Relaxed surfaces of C (Immm)

Miller indices refer to the conventional cell with roughly a = 9.0 Å, b = 9.1 Å, c = 15.1 Å. A slab's termination, or an adsorbate's site, needn't be the most stable one. Unless it was free, the lattice is the bulk crystal's, which may come from another functional.

A (100) slab (C180), relaxed in r2SCAN+rVV10:
180
Lattice="9.0705 0 0 0 15.1624 0 0 0 29.3912" pbc="T T F"
C 3.839 0 6.773
C 5.232 0 6.773
C 3.113 1.17 7.204
C 5.957 1.17 7.204
C 3.113 13.992 7.204
C 5.957 13.992 7.204
C 3.813 2.307 7.611
C 5.258 2.307 7.611
C 3.813 12.855 7.611
C 5.258 12.855 7.611
C 1.938 0.738 7.914
C 7.132 0.738 7.914
C 1.938 14.425 7.914
C 7.132 14.425 7.914
C 3.367 3.027 8.769
C 5.703 3.027 8.769
C 3.367 12.135 8.769
C 5.703 12.135 8.769
C 1.497 1.445 9.009
C 7.574 1.445 9.009
C 1.497 13.718 9.009
C 7.574 13.718 9.009
C 2.242 2.578 9.462
C 6.828 2.578 9.462
C 4.535 3.469 9.499
C 4.535 11.694 9.499
C 2.242 12.584 9.462
C 6.828 12.584 9.462
C 0.791 0.795 10.18
C 8.279 0.795 10.18
C 0.791 14.367 10.18
C 8.279 14.367 10.18
C 2.244 2.562 10.906
C 6.826 2.562 10.906
C 4.535 3.441 10.887
C 4.535 11.722 10.887
C 2.244 12.6 10.906
C 6.826 12.6 10.906
C 0.696 7.581 11.276
C 8.374 7.581 11.276
C 1.496 1.442 11.352
C 7.574 1.442 11.352
C 1.496 13.721 11.352
C 7.574 13.721 11.352
C 3.374 2.987 11.607
C 5.697 2.987 11.607
C 3.374 12.176 11.607
C 5.697 12.176 11.607
C 1.423 6.411 11.71
C 7.647 6.411 11.71
C 1.423 8.752 11.71
C 7.647 8.752 11.71
C 0.721 5.277 12.118
C 8.349 5.277 12.118
C 0.721 9.886 12.118
C 8.349 9.886 12.118
C 2.597 6.843 12.425
C 6.474 6.843 12.425
C 2.597 8.319 12.425
C 6.474 8.319 12.425
C 1.945 0.735 12.453
C 7.126 0.735 12.453
C 1.945 14.428 12.453
C 7.126 14.428 12.453
C 3.801 2.268 12.769
C 5.269 2.268 12.769
C 3.801 12.894 12.769
C 5.269 12.894 12.769
C 3.085 1.168 13.194
C 5.985 1.168 13.194
C 3.085 13.994 13.194
C 5.985 13.994 13.194
C 1.163 4.557 13.28
C 7.908 4.557 13.28
C 1.163 10.605 13.28
C 7.908 10.605 13.28
C 3.035 6.137 13.523
C 6.036 6.137 13.523
C 3.035 9.025 13.523
C 6.036 9.025 13.523
C 3.736 0 13.9
C 5.334 0 13.9
C 0 4.1 14
C 2.284 5.007 13.974
C 6.786 5.007 13.974
C 2.284 10.156 13.974
C 6.786 10.156 13.974
C 0 11.062 14
C 3.743 6.784 14.696
C 5.328 6.784 14.696
C 3.743 8.378 14.696
C 5.328 8.378 14.696
C 0 4.1 15.391
C 2.284 5.007 15.417
C 6.786 5.007 15.417
C 2.284 10.156 15.417
C 6.786 10.156 15.417
C 0 11.062 15.391
C 3.736 0 15.491
C 5.334 0 15.491
C 3.035 6.137 15.868
C 6.036 6.137 15.868
C 3.035 9.025 15.868
C 6.036 9.025 15.868
C 1.163 4.557 16.112
C 7.908 4.557 16.112
C 1.163 10.605 16.112
C 7.908 10.605 16.112
C 3.085 1.168 16.197
C 5.985 1.168 16.197
C 3.085 13.994 16.197
C 5.985 13.994 16.197
C 3.801 2.268 16.622
C 5.269 2.268 16.622
C 3.801 12.894 16.622
C 5.269 12.894 16.622
C 1.945 0.735 16.938
C 7.126 0.735 16.938
C 1.945 14.428 16.938
C 7.126 14.428 16.938
C 2.597 6.843 16.966
C 6.474 6.843 16.966
C 2.597 8.319 16.966
C 6.474 8.319 16.966
C 0.721 5.277 17.273
C 8.349 5.277 17.273
C 0.721 9.886 17.273
C 8.349 9.886 17.273
C 1.423 6.411 17.681
C 7.647 6.411 17.681
C 1.423 8.752 17.681
C 7.647 8.752 17.681
C 3.374 2.987 17.784
C 5.697 2.987 17.784
C 3.374 12.176 17.784
C 5.697 12.176 17.784
C 1.496 1.442 18.039
C 7.574 1.442 18.039
C 1.496 13.721 18.039
C 7.574 13.721 18.039
C 0.696 7.581 18.115
C 8.374 7.581 18.115
C 2.244 2.562 18.486
C 6.826 2.562 18.486
C 4.535 3.441 18.504
C 4.535 11.722 18.504
C 2.244 12.6 18.486
C 6.826 12.6 18.486
C 0.791 0.795 19.211
C 8.279 0.795 19.211
C 0.791 14.367 19.211
C 8.279 14.367 19.211
C 2.242 2.578 19.93
C 6.828 2.578 19.93
C 4.535 3.469 19.893
C 4.535 11.694 19.893
C 2.242 12.584 19.93
C 6.828 12.584 19.93
C 1.497 1.445 20.382
C 7.574 1.445 20.382
C 1.497 13.718 20.382
C 7.574 13.718 20.382
C 3.367 3.027 20.622
C 5.703 3.027 20.622
C 3.367 12.135 20.622
C 5.703 12.135 20.622
C 1.938 0.738 21.477
C 7.132 0.738 21.477
C 1.938 14.425 21.477
C 7.132 14.425 21.477
C 3.813 2.307 21.781
C 5.258 2.307 21.781
C 3.813 12.855 21.781
C 5.258 12.855 21.781
C 3.113 1.17 22.188
C 5.957 1.17 22.188
C 3.113 13.992 22.188
C 5.957 13.992 22.188
C 3.839 0 22.618
C 5.232 0 22.618

A (010) slab (C180), relaxed in r2SCAN+rVV10:
180
Lattice="8.9728 0 0 0 15.1624 0 0 0 29.5877" pbc="T T F"
C 0 0.696 6.756
C 0 14.466 6.756
C 1.164 1.425 7.202
C 7.809 1.425 7.202
C 1.164 13.738 7.202
C 7.809 13.738 7.202
C 2.281 0.725 7.659
C 6.692 0.725 7.659
C 2.281 14.438 7.659
C 6.692 14.438 7.659
C 0.722 2.588 7.92
C 8.251 2.588 7.92
C 0.722 12.574 7.92
C 8.251 12.574 7.92
C 3.013 1.17 8.796
C 5.96 1.17 8.796
C 3.013 13.992 8.796
C 5.96 13.992 8.796
C 1.421 2.996 9.058
C 7.552 2.996 9.058
C 1.421 12.166 9.058
C 7.552 12.166 9.058
C 3.7 0 9.454
C 5.272 0 9.454
C 2.585 2.273 9.5
C 6.388 2.273 9.5
C 2.585 12.89 9.5
C 6.388 12.89 9.5
C 0.694 3.429 10.229
C 8.279 3.429 10.229
C 0.694 11.733 10.229
C 8.279 11.733 10.229
C 3.695 0 11.045
C 5.277 0 11.045
C 2.574 2.264 10.97
C 6.399 2.264 10.97
C 2.574 12.898 10.97
C 6.399 12.898 10.97
C 4.486 6.885 11.297
C 4.486 8.277 11.297
C 1.413 2.979 11.396
C 7.56 2.979 11.396
C 1.413 12.184 11.396
C 7.56 12.184 11.396
C 2.997 1.168 11.692
C 5.976 1.168 11.692
C 2.997 13.995 11.692
C 5.976 13.995 11.692
C 3.321 6.158 11.75
C 5.652 6.158 11.75
C 3.321 9.004 11.75
C 5.652 9.004 11.75
C 2.204 6.857 12.203
C 6.769 6.857 12.203
C 2.204 8.305 12.203
C 6.769 8.305 12.203
C 0.721 2.559 12.532
C 8.252 2.559 12.532
C 3.767 5.003 12.483
C 5.206 5.003 12.483
C 3.767 10.159 12.483
C 5.206 10.159 12.483
C 0.721 12.604 12.532
C 8.252 12.604 12.532
C 2.265 0.735 12.839
C 6.708 0.735 12.839
C 2.265 14.428 12.839
C 6.708 14.428 12.839
C 1.17 1.443 13.292
C 7.803 1.443 13.292
C 1.474 6.412 13.347
C 7.498 6.412 13.347
C 1.474 8.751 13.347
C 7.498 8.751 13.347
C 1.17 13.719 13.292
C 7.803 13.719 13.292
C 3.073 4.6 13.624
C 5.899 4.6 13.624
C 3.073 10.562 13.624
C 5.899 10.562 13.624
C 0 0.796 14
C 0.786 7.581 14
C 8.187 7.581 14
C 0 14.366 14
C 1.907 5.317 14.057
C 7.065 5.317 14.057
C 1.907 9.845 14.057
C 7.065 9.845 14.057
C 3.792 4.158 14.794
C 5.181 4.158 14.794
C 3.792 11.005 14.794
C 5.181 11.005 14.794
C 1.907 5.317 15.531
C 7.065 5.317 15.531
C 1.907 9.845 15.531
C 7.065 9.845 15.531
C 0 0.796 15.587
C 0.786 7.581 15.588
C 8.187 7.581 15.588
C 0 14.366 15.587
C 3.073 4.6 15.964
C 5.899 4.6 15.964
C 3.073 10.562 15.964
C 5.899 10.562 15.964
C 1.474 6.412 16.241
C 7.498 6.412 16.241
C 1.474 8.751 16.241
C 7.498 8.751 16.241
C 1.17 1.443 16.296
C 7.803 1.443 16.296
C 1.17 13.719 16.296
C 7.803 13.719 16.296
C 2.265 0.735 16.748
C 6.708 0.735 16.748
C 2.265 14.428 16.748
C 6.708 14.428 16.748
C 0.721 2.559 17.056
C 8.252 2.559 17.056
C 3.767 5.003 17.104
C 5.206 5.003 17.104
C 3.767 10.159 17.104
C 5.206 10.159 17.104
C 0.721 12.604 17.056
C 8.252 12.604 17.056
C 2.204 6.857 17.385
C 6.769 6.857 17.385
C 2.204 8.305 17.385
C 6.769 8.305 17.385
C 3.321 6.158 17.837
C 5.652 6.158 17.837
C 3.321 9.004 17.837
C 5.652 9.004 17.837
C 2.997 1.168 17.896
C 5.976 1.168 17.896
C 2.997 13.995 17.896
C 5.976 13.995 17.896
C 1.413 2.979 18.192
C 7.56 2.979 18.192
C 1.413 12.184 18.192
C 7.56 12.184 18.192
C 4.486 6.885 18.291
C 4.486 8.277 18.291
C 3.695 0 18.542
C 5.277 0 18.542
C 2.574 2.264 18.617
C 6.399 2.264 18.617
C 2.574 12.898 18.617
C 6.399 12.898 18.617
C 0.694 3.429 19.359
C 8.279 3.429 19.359
C 0.694 11.733 19.359
C 8.279 11.733 19.359
C 3.7 0 20.134
C 5.272 0 20.134
C 2.585 2.273 20.088
C 6.388 2.273 20.088
C 2.585 12.89 20.088
C 6.388 12.89 20.088
C 1.421 2.996 20.529
C 7.552 2.996 20.529
C 1.421 12.166 20.529
C 7.552 12.166 20.529
C 3.013 1.17 20.791
C 5.96 1.17 20.791
C 3.013 13.992 20.791
C 5.96 13.992 20.791
C 0.722 2.588 21.667
C 8.251 2.588 21.667
C 0.722 12.574 21.667
C 8.251 12.574 21.667
C 2.281 0.725 21.929
C 6.692 0.725 21.929
C 2.281 14.438 21.929
C 6.692 14.438 21.929
C 1.164 1.425 22.386
C 7.809 1.425 22.386
C 1.164 13.738 22.386
C 7.809 13.738 22.386
C 0 0.696 22.832
C 0 14.466 22.832

A (211) slab (C180), relaxed in r2SCAN+rVV10:
180
Lattice="9.9081 0 0 -2.4584 16.021 0 0 0 27.8859" pbc="T T F"
C 7.757 3.336 6.525
C 9.18 3.378 6.777
C 7.226 4.657 6.75
C 7.018 2.214 6.895
C -0.378 4.731 7.147
C 8.325 5.521 7.135
C 5.976 4.815 7.342
C -0.1 2.301 7.397
C 7.676 1.09 7.525
C 5.722 2.376 7.51
C 5.211 3.653 7.732
C 9.048 1.135 7.777
C 0.595 4.956 8.118
C 8.128 6.508 8.097
C 5.778 5.836 8.347
C 0.912 2.528 8.401
C 6.794 0.561 8.523
C 5.584 1.357 8.525
C 6.831 6.664 8.716
C 1.251 3.835 8.752
C 9.582 0.629 9.016
C 4.548 3.957 8.978
C 0.393 5.979 9.117
C -0.773 6.739 9.109
C 0.792 1.506 9.41
C 4.89 5.299 9.355
C 7.324 0.096 9.725
C 4.96 1.66 9.728
C 8.736 0.099 9.961
C 4.434 2.98 9.964
C 1.451 4.16 10.132
C 7.041 6.989 10.11
C 8.456 7.029 10.349
C 0.922 5.483 10.368
C -0.495 12.326 10.44
C 1.02 1.81 10.733
C 5.099 5.598 10.703
C 0.924 12.351 10.71
C -1.022 13.644 10.675
C -1.242 11.193 10.764
C 6.664 0.403 10.972
C 5.5 1.173 10.974
C 1.313 3.163 11.096
C 6.196 6.461 11.088
C 1.289 13.693 11.102
C 0.1 14.506 11.091
C 7.636 13.795 11.232
C 1.543 11.255 11.305
C 9.006 0.177 11.446
C 4.634 3.311 11.352
C -0.6 10.062 11.388
C 7.369 11.351 11.362
C 0.256 5.752 11.557
C -0.952 6.535 11.551
C 6.888 12.637 11.611
C 4.935 4.604 11.717
C 0.768 10.088 11.659
C 0.307 1.116 11.877
C 7.65 0.58 11.979
C 5.31 2.17 11.982
C -0.075 15.485 12.044
C 2.271 13.885 12.073
C 7.264 14.96 12.121
C 0.634 3.453 12.334
C 6.709 5.999 12.339
C 2.551 11.454 12.32
C 8.409 9.53 12.372
C 7.203 10.318 12.36
C 0.111 4.726 12.558
C 8.068 6.012 12.558
C -1.436 15.897 12.564
C -0.073 2.292 12.75
C 2.909 12.75 12.691
C 7.469 1.573 12.922
C 5.797 4.938 12.916
C 1.28 9.56 12.898
C 6.212 12.925 12.855
C 6.273 2.354 12.953
C 2.075 14.887 13.084
C 0.906 15.646 13.072
C 8.743 4.869 13.186
C 6.531 14.262 13.244
C 8.583 2.447 13.314
C 2.404 10.422 13.313
C 6.534 3.697 13.595
C 8.044 3.744 13.573
C -0.988 9.047 13.575
C 6.548 10.595 13.554
C 0.419 9.023 13.829
C 6.04 11.921 13.805
C 3.103 13.055 14.081
C -1.184 15.954 14.057
C 3.557 5.211 14.313
C 5.067 5.258 14.291
C 2.595 14.381 14.332
C 0.223 15.93 14.311
C 3.018 6.508 14.572
C 2.612 10.714 14.642
C 6.74 14.554 14.573
C 2.859 4.086 14.7
C 8.237 9.331 14.813
C 7.068 10.089 14.802
C 5.328 6.601 14.933
C 5.805 4.017 14.97
C 4.132 7.382 14.964
C 2.931 12.051 15.031
C -2.045 15.416 14.988
C 1.766 6.663 15.136
C 6.234 12.226 15.194
C 3.534 2.943 15.328
C 1.582 4.229 15.328
C 0.671 9.08 15.322
C 4.893 2.956 15.547
C 1.94 14.658 15.526
C 0.734 15.446 15.514
C 1.059 5.503 15.552
C 6.592 13.522 15.566
C -0.69 9.491 15.842
C 1.88 10.017 15.765
C 6.872 11.091 15.813
C 6.292 6.785 15.903
C 3.951 8.375 15.907
C 1.386 7.839 16.009
C 6.666 4.351 16.169
C -1.533 14.888 16.227
C 2.646 2.42 16.335
C 1.437 3.203 16.329
C 2.255 12.34 16.275
C 2.595 8.778 16.439
C 6.968 5.644 16.534
C 1.774 13.625 16.524
C -0.165 14.914 16.498
C 7.601 13.721 16.581
C 1.507 11.181 16.654
C 5.406 2.494 16.798
C 0.38 5.792 16.789
C -0.865 10.47 16.794
C 7.855 11.283 16.784
C 6.102 7.783 16.911
C 4.938 8.552 16.914
C 0.477 13.783 17.122
C 6.502 3.357 17.183
C 0.674 7.145 17.153
C 0.257 11.332 17.211
C -1.689 12.626 17.176
C -0.27 12.65 17.446
C 3.146 1.926 17.537
C 0.772 3.472 17.518
C 4.56 1.966 17.776
C 0.242 4.796 17.754
C 7.167 5.975 17.922
C 2.866 8.856 17.925
C 6.642 7.295 18.157
C 4.277 8.859 18.161
C 6.711 3.656 18.531
C 0.901 7.45 18.476
C 2.466 2.216 18.777
C 1.3 2.977 18.769
C 7.053 4.998 18.908
C 2.02 8.327 18.87
C 0.442 5.12 19.134
C 4.771 2.291 19.169
C 6.017 7.599 19.361
C 4.808 8.395 19.363
C 5.824 3.119 19.539
C 0.781 6.427 19.485
C 3.473 2.447 19.789
C 1.099 4 19.768
C 2.554 7.82 20.109
C 6.391 5.303 20.154
C 5.879 6.579 20.376
C 3.926 7.865 20.361
C 5.625 4.14 20.544
C 1.794 6.654 20.489
C 2.072 4.224 20.739
C 3.277 3.434 20.751
C 4.583 6.741 20.991
C 4.376 4.298 21.135
C 2.422 5.578 21.109
C 3.845 5.619 21.36

A (011) slab (C120), relaxed in r2SCAN+rVV10:
120
Lattice="8.9728 0 0 4.4864 8.8342 0 0 0 28.0499" pbc="T T F"
C 8.973 1.056 6.799
C 1.164 1.911 6.801
C 7.808 1.911 6.801
C 8.251 3.279 6.808
C 9.695 3.279 6.808
C 4.486 8.702 7.525
C 2.282 1.553 7.556
C 6.691 1.553 7.556
C 7.553 4.22 7.566
C 10.393 4.22 7.566
C 2.283 0.316 8.312
C 6.69 0.316 8.312
C 3.013 2.527 8.294
C 5.96 2.527 8.294
C 2.584 3.835 8.319
C 6.389 3.835 8.319
C 8.279 5.201 8.338
C 9.667 5.201 8.338
C 5.651 8.316 8.287
C 12.294 8.316 8.287
C 3.014 0.531 9.516
C 5.959 0.531 9.516
C 3.7 1.873 9.466
C 5.272 1.873 9.466
C 5.207 7.707 9.511
C 12.739 7.707 9.511
C 2.574 4.595 9.578
C 6.399 4.595 9.578
C 7.561 5.426 9.568
C 10.385 5.426 9.568
C 5.902 7.956 10.694
C 12.044 7.956 10.694
C 7.068 8.798 10.692
C 10.878 8.798 10.692
C 3.696 2.704 10.824
C 5.277 2.704 10.824
C 2.997 4.037 10.766
C 5.976 4.037 10.766
C 8.252 5.661 10.757
C 9.694 5.661 10.757
C 2.575 0.735 11.943
C 6.398 0.735 11.943
C 5.181 8.189 11.919
C 12.765 8.189 11.919
C 2.998 2.046 11.986
C 5.975 2.046 11.986
C 2.265 4.267 11.971
C 6.707 4.267 11.971
C 7.803 5.107 11.988
C 10.143 5.107 11.988
C 1.413 0.347 12.68
C 7.559 0.347 12.68
C 2.266 3.014 12.739
C 6.707 3.014 12.739
C 8.973 4.924 12.931
C 0.721 1.298 13.428
C 8.252 1.298 13.428
C 7.803 2.645 13.494
C 10.143 2.645 13.494
C 8.973 3.565 13.761
C 8.973 5.748 14.289
C 7.803 6.668 14.556
C 10.143 6.668 14.556
C 8.252 8.015 14.621
C 9.694 8.015 14.621
C 8.973 4.389 15.119
C 6.707 6.299 15.311
C 11.239 6.299 15.311
C 3.073 0.132 15.37
C 5.9 0.132 15.37
C 3.792 1.124 16.131
C 5.181 1.124 16.131
C 7.803 4.206 16.062
C 10.143 4.206 16.062
C 6.707 5.046 16.079
C 11.238 5.046 16.079
C 5.975 7.267 16.064
C 11.971 7.267 16.064
C 6.398 8.578 16.106
C 11.548 8.578 16.106
C 3.696 6.609 17.226
C 5.277 6.609 17.226
C 8.252 3.652 17.293
C 9.694 3.652 17.293
C 2.997 5.276 17.284
C 5.976 5.276 17.284
C 1.905 0.515 17.357
C 7.068 0.515 17.357
C 3.071 1.357 17.356
C 5.902 1.357 17.356
C 3.766 1.606 18.539
C 5.207 1.606 18.539
C 7.561 3.887 18.481
C 10.385 3.887 18.481
C 2.574 4.718 18.472
C 6.399 4.718 18.472
C 5.959 8.782 18.534
C 11.987 8.782 18.534
C 5.272 7.44 18.584
C 12.673 7.44 18.584
C 2.204 0.163 19.738
C 6.769 0.163 19.738
C 8.279 4.112 19.712
C 9.667 4.112 19.712
C 6.389 5.478 19.73
C 11.557 5.478 19.73
C 3.321 0.997 19.762
C 5.651 0.997 19.762
C 5.96 6.786 19.756
C 11.986 6.786 19.756
C 4.486 0.611 20.524
C 7.553 5.093 20.484
C 10.393 5.093 20.484
C 6.691 7.76 20.494
C 11.255 7.76 20.494
C 8.251 6.035 21.242
C 9.695 6.035 21.242
C 7.808 7.402 21.249
C 10.137 7.402 21.249
C 8.973 8.257 21.25

A (121) slab (C180), relaxed in r2SCAN+rVV10:
180
Lattice="9.9081 0 0 2.3695 15.9242 0 0 0 27.8492" pbc="T T F"
C 5.927 8.453 6.503
C 5.727 7.078 6.583
C 7.225 9.01 6.809
C 6.822 6.206 6.963
C 4.923 9.361 7.011
C 4.519 6.557 7.172
C 8.073 6.746 7.248
C 8.275 8.175 7.173
C 7.017 10.26 7.506
C 3.756 8.856 7.576
C 5.604 10.477 7.629
C 3.549 7.43 7.659
C 6.286 5.151 7.786
C 4.863 5.369 7.923
C 9.163 8.553 8.251
C 8.836 6.247 8.371
C 7.86 10.62 8.559
C 3.226 9.449 8.784
C 5.099 11.041 8.802
C 7.021 4.667 8.865
C 2.889 7.145 8.912
C 8.954 9.75 8.938
C 9.501 7.37 8.989
C 4.23 5.105 9.135
C 8.319 5.225 9.163
C 3.888 10.512 9.384
C 3.22 6.003 9.641
C 2.691 8.384 9.601
C 7.346 11.234 9.741
C 5.987 11.418 9.873
C 6.357 4.387 10.118
C 4.985 4.598 10.256
C 9.614 7.44 10.376
C 9.116 9.827 10.355
C 10.151 15.439 10.409
C 9.963 14.061 10.516
C 8.452 5.292 10.601
C 9.058 0.097 10.763
C 4.025 10.56 10.819
C 6.743 0.401 10.857
C 8.255 10.936 10.915
C 2.823 8.424 10.987
C 11.046 13.212 10.962
C 8.738 13.524 11.018
C 3.336 6.058 11.078
C 9.415 8.689 11.066
C 5.305 11.11 11.138
C 7.235 4.774 11.18
C 9.082 6.38 11.193
C 2.56 15.207 11.195
C 2.372 13.776 11.29
C 8.794 1.352 11.43
C 7.935 15.794 11.385
C 7.369 1.531 11.494
C 4.45 5.172 11.466
C 7.75 14.371 11.464
C 3.5 9.534 11.61
C 8.979 12.159 11.616
C 3.112 7.242 11.743
C 10.489 12.143 11.734
C 5.999 10.622 12.223
C 6.705 5.342 12.335
C 8.732 8.389 12.332
C 7.503 10.605 12.279
C 3.382 15.615 12.313
C 8.538 6.974 12.389
C 9.577 1.741 12.517
C 5.293 5.511 12.499
C 3.066 13.311 12.46
C 4.969 0.468 12.558
C 6.802 2.09 12.637
C 4.204 9.053 12.747
C 7.016 14.085 12.711
C 7.768 9.231 12.848
C 11.144 11.72 12.869
C 0.752 0.896 12.967
C 7.37 6.46 12.954
C 3.822 7.617 13.029
C 5.458 9.566 13.014
C 8.191 11.85 12.966
C 3.688 14.447 13.092
C 5.574 1.56 13.169
C 2.497 12.307 13.24
C 5.026 6.663 13.445
C 6.569 8.688 13.403
C 6.773 15.341 13.367
C 6.385 7.323 13.505
C 7.29 12.962 13.457
C 8.99 2.362 13.665
C 7.627 2.516 13.734
C 10.407 11.443 14.115
C 9.043 11.597 14.184
C 1.741 6.635 14.344
C 0.836 0.997 14.392
C 1.557 5.271 14.446
C 3.099 7.296 14.404
C 3.723 14.542 14.482
C 5.629 1.651 14.609
C 2.552 12.398 14.68
C 2.668 4.393 14.835
C 4.303 6.342 14.821
C 6.807 15.436 14.757
C 9.843 2.108 14.883
C 10.664 7.499 14.895
C 7.374 13.063 14.882
C 6.89 2.238 14.98
C 10.266 4.727 15.001
C 3.922 4.906 15.102
C 3.479 15.798 15.138
C 11.231 11.869 15.212
C 8.457 12.218 15.332
C 3.157 13.491 15.291
C 5.06 0.647 15.389
C 2.833 8.448 15.35
C 9.302 5.569 15.517
C 9.496 6.985 15.46
C 1.421 8.617 15.514
C 7.113 14.268 15.537
C 2.127 3.336 15.626
C 0.623 3.354 15.57
C 7.545 1.816 16.115
C 5.014 6.717 16.106
C 9.055 1.8 16.233
C 4.626 4.425 16.239
C 3.676 8.787 16.384
C 10.664 12.427 16.355
C 9.24 12.607 16.419
C 2.746 15.512 16.385
C 2.56 14.089 16.464
C 5.754 0.183 16.56
C 2.821 2.849 16.712
C 8.952 7.579 16.657
C 10.799 9.185 16.669
C 7.935 14.676 16.654
C 9.296 0.435 16.831
C 8.619 5.27 16.783
C 4.79 7.901 16.771
C 6.988 0.747 16.888
C 9.779 3.023 16.934
C 5.302 5.534 16.862
C 4.1 3.399 17.03
C 11.291 13.558 16.993
C 8.976 13.862 17.087
C 9.582 8.667 17.248
C 10.441 15.822 17.333
C 10.252 14.444 17.441
C 8.918 4.131 17.494
C 8.419 6.519 17.473
C 3.14 9.36 17.594
C 1.769 9.571 17.731
C 2.138 2.54 17.976
C 0.78 2.724 18.108
C 5.435 5.574 18.248
C 4.906 7.956 18.208
C 4.238 3.446 18.465
C 9.715 8.734 18.686
C 3.896 8.854 18.714
C 9.08 4.209 18.911
C 8.532 6.589 18.861
C 5.237 6.814 18.937
C 3.026 2.918 19.047
C 11.013 9.291 18.984
C 4.9 4.509 19.065
C 10.174 3.339 19.29
C 9.198 7.712 19.478
C 8.871 5.405 19.598
C 3.263 8.589 19.926
C 1.84 8.808 20.063
C 2.522 3.482 20.22
C 4.576 6.529 20.19
C 1.109 3.699 20.343
C 4.37 5.102 20.273
C 9.961 7.213 20.601
C 9.759 5.784 20.676
C 3.607 7.402 20.677
C 3.202 4.597 20.838
C 1.304 7.752 20.886
C 0.901 4.948 21.04
C 2.198 5.506 21.346
C 2.399 6.881 21.266

A (101) slab (C120), relaxed in r2SCAN+rVV10:
120
Lattice="9.0705 0 0 -4.5352 8.8092 0 0 0 27.4769" pbc="T T F"
C -0.723 8.267 6.496
C 0.723 8.267 6.496
C 3.113 0.639 6.744
C 5.958 0.639 6.744
C 3.838 1.862 6.989
C 5.232 1.862 6.989
C -1.168 7.047 7.106
C 1.168 7.047 7.106
C 0 6.288 7.496
C 1.937 0.635 7.575
C 7.134 0.635 7.575
C -2.293 7.066 7.931
C 2.293 7.066 7.931
C 3.111 2.634 7.968
C 5.959 2.634 7.968
C -3.038 8.269 8.139
C 3.038 8.269 8.139
C 1.935 1.893 8.347
C 7.135 1.893 8.347
C 0 5.585 8.694
C 3.813 3.383 8.913
C 5.257 3.383 8.913
C -2.291 6.323 9.169
C 2.291 6.323 9.169
C -1.162 5.593 9.545
C 1.162 5.593 9.545
C -3.744 8.207 9.477
C 3.744 8.207 9.477
C 1.496 1.92 9.651
C 7.574 1.92 9.651
C -3.04 7.043 10.136
C 3.04 7.043 10.136
C 0.791 0.753 10.309
C 8.279 0.753 10.309
C 3.371 3.384 10.277
C 5.699 3.384 10.277
C 2.246 2.642 10.63
C 6.824 2.642 10.63
C -0.734 5.598 10.91
C 0.734 5.598 10.91
C 4.535 3.384 11.129
C -2.591 7.069 11.444
C 2.591 7.069 11.444
C 1.496 0.689 11.646
C 7.575 0.689 11.646
C -1.45 6.312 11.848
C 1.45 6.312 11.848
C 2.246 1.875 11.851
C 6.824 1.875 11.851
C -2.592 8.32 12.214
C 2.592 8.32 12.214
C 4.535 2.636 12.299
C 3.375 1.871 12.672
C 5.696 1.871 12.672
C -0.799 6.939 13.06
C 0.799 6.939 13.06
C -1.451 8.302 13.071
C 1.451 8.302 13.071
C 3.801 0.651 13.286
C 5.269 0.651 13.286
C -0.734 3.588 14.191
C 0.734 3.588 14.191
C -1.451 4.747 14.405
C 1.451 4.747 14.405
C -0.799 6.11 14.417
C 0.799 6.11 14.417
C -1.16 2.369 14.805
C 1.16 2.369 14.805
C 0 1.604 15.178
C 2.592 4.729 15.263
C 6.479 4.729 15.263
C 2.289 2.364 15.626
C 6.781 2.364 15.626
C -1.45 6.737 15.628
C 1.45 6.737 15.628
C 3.04 3.55 15.831
C 6.031 3.55 15.831
C -2.591 5.98 16.033
C 2.591 5.98 16.033
C 0 0.855 16.348
C -0.734 7.451 16.566
C 0.734 7.451 16.566
C 2.289 1.597 16.847
C 6.782 1.597 16.847
C 1.164 0.855 17.2
C 7.906 0.855 17.2
C 3.744 3.486 17.168
C 5.326 3.486 17.168
C -3.04 6.005 17.341
C 3.04 6.005 17.341
C 3.039 2.32 17.826
C 6.031 2.32 17.826
C -1.162 7.455 17.932
C 1.162 7.455 17.932
C 3.744 4.841 18
C 5.327 4.841 18
C -2.291 6.726 18.308
C 2.291 6.726 18.308
C 0.722 0.857 18.564
C 8.349 0.857 18.564
C 0 7.464 18.783
C 2.6 2.346 19.13
C 6.471 2.346 19.13
C 3.038 4.78 19.338
C 6.032 4.78 19.338
C 1.424 1.606 19.509
C 7.647 1.606 19.509
C -2.293 5.983 19.546
C 2.293 5.983 19.546
C 2.599 3.604 19.901
C 6.472 3.604 19.901
C 0 6.761 19.98
C -1.168 6.002 20.371
C 1.168 6.002 20.371
C -0.697 2.377 20.488
C 0.697 2.377 20.488
C -1.423 3.6 20.733
C 1.423 3.6 20.733
C -0.723 4.782 20.98
C 0.723 4.782 20.98
